Relaxed crystal structures

NaMnSe2 (R-3m), relaxed in r2SCAN:
{"group": "R-3m", "cell": {"a": 3.791, "c": 20.632}, "sites": [["Mn", "3a", 0, 0, 0], ["Na", "3b", 0, 0, 0.5], ["Se", "6c", 0, 0, 0.2644]]}

KMnSe2 (R-3m), relaxed in r2SCAN:
{"group": "R-3m", "cell": {"a": 3.881, "c": 22.41}, "sites": [["Mn", "3a", 0, 0, 0], ["K", "3b", 0, 0, 0.5], ["Se", "6c", 0, 0, 0.272]]}

AgMnSe2 (R3m), relaxed in r2SCAN:
{"group": "R3m", "cell": {"a": 3.787, "c": 21.099}, "sites": [["Mn", "3a", 0, 0, 0], ["Ag", "3a", 0, 0, 0.1501], ["Se", "3a", 0, 0, 0.2698], ["Se", "3a", 0, 0, 0.7373]]}

AgMnSe2 (I-42d), relaxed in r2SCAN:
{"group": "I-42d", "cell": {"a": 5.944, "c": 11.312}, "sites": [["Ag", "4a", 0, 0, 0], ["Mn", "4b", 0, 0, 0.5], ["Se", "8d", 0.2743, 0.25, 0.125]]}

AgMnSe2 (P3m1), relaxed in r2SCAN:
{"group": "P3m1", "cell": {"a": 3.757, "c": 7.115}, "sites": [["Mn", "1a", 0, 0, 0], ["Se", "1b", "1/3", "2/3", 0.1902], ["Ag", "1b", "1/3", "2/3", 0.5458], ["Se", "1c", "2/3", "1/3", 0.7887]]}

AgMnSe2 (Cm), relaxed in r2SCAN:
{"group": "Cm", "cell": {"a": 6.464, "b": 3.789, "c": 7.1, "beta": 87.78}, "sites": [["Mn", "2a", 0, 0, 0], ["Se", "2a", 0.6608, 0, 0.1909], ["Ag", "2a", 0.7063, 0, 0.5432], ["Se", "2a", 0.3348, 0, 0.7884]]}
